Relaxed structures from a DFT study of these cases:
- cleavage on the (100) plane of Mo (Im-3m)
- the (100) surface of Mo (Im-3m); cut between atomic planes 1.58 Å apart

They can include metastable forms, forms that only their symmetry keeps from distorting, and reference structures, such as a clean host or a free molecule. Many lattices were held, and may come from another functional. Learned potentials proposed many of the starting structures, and made any amorphous part.

The crystal (Mo), relaxed in r2SCAN with the lattice free:
{"group": "Im-3m", "cell": {"a": 3.151}, "sites": [["Mo", "2a", 0, 0, 0]]}

A slab (10 Mo atoms), relaxed in r2SCAN with the first 2 atoms held:
10
Lattice="3.1514 0 0 0 3.1514 0 0 0 26.7" pbc="T T F"
Mo 1.576 1.576 12.553
Mo 0 0 14.129
Mo 1.575 1.573 6.413
Mo 0.002 3.15 7.771
Mo 1.577 1.575 9.419
Mo 0.001 0 10.95
Mo 1.576 1.576 15.732
Mo 0.001 0.001 17.262
Mo 1.578 1.577 18.91
Mo 3.151 0.003 20.268

The crystal (Mo), relaxed in PBEsol with the lattice free:
{"group": "Im-3m", "cell": {"a": 3.13}, "sites": [["Mo", "2a", 0, 0, 0]]}

The crystal (Mo), relaxed in RPBE with the lattice free:
{"group": "Im-3m", "cell": {"a": 3.176}, "sites": [["Mo", "2a", 0, 0, 0]]}

A slab (20 Mo atoms), relaxed in r2SCAN with the first 4 atoms held:
20
Lattice="3.1514 -3.1514 0 3.1514 3.1514 0 0 0 26.7" pbc="T T F"
Mo 1.576 -1.576 12.553
Mo 1.576 1.576 12.553
Mo 0 0 14.128
Mo 3.151 0 14.128
Mo 1.576 -1.576 6.4
Mo 1.576 1.576 6.4
Mo 0 0 7.77
Mo 3.151 0 7.77
Mo 1.576 -1.576 9.417
Mo 1.576 1.576 9.417
Mo 0 0 10.948
Mo 3.151 0 10.948
Mo 1.576 -1.576 15.733
Mo 1.576 1.576 15.733
Mo 0 0 17.264
Mo 3.151 0 17.264
Mo 1.576 -1.576 18.911
Mo 1.576 1.576 18.911
Mo 0 0 20.281
Mo 3.151 0 20.281

A slab (20 Mo atoms), relaxed in r2SCAN with the first 4 atoms held:
20
Lattice="3.1514 -3.1514 0 3.1514 3.1514 0 0 0 26.7" pbc="T T F"
Mo 1.576 -1.576 12.552
Mo 1.576 1.576 12.552
Mo 0 0 14.128
Mo 3.152 0 14.128
Mo 1.749 -1.403 6.357
Mo 1.403 1.403 6.357
Mo 3.162 0.011 7.797
Mo 3.141 3.141 7.797
Mo 1.58 -1.572 9.402
Mo 1.572 1.572 9.402
Mo 0.001 0.001 10.962
Mo 3.151 0 10.962
Mo 1.576 -1.576 15.718
Mo 1.577 1.576 15.718
Mo 3.156 0.004 17.278
Mo 3.148 3.148 17.278
Mo 1.587 -1.565 18.883
Mo 1.566 1.565 18.883
Mo 3.325 0.173 20.322
Mo 2.979 2.978 20.322
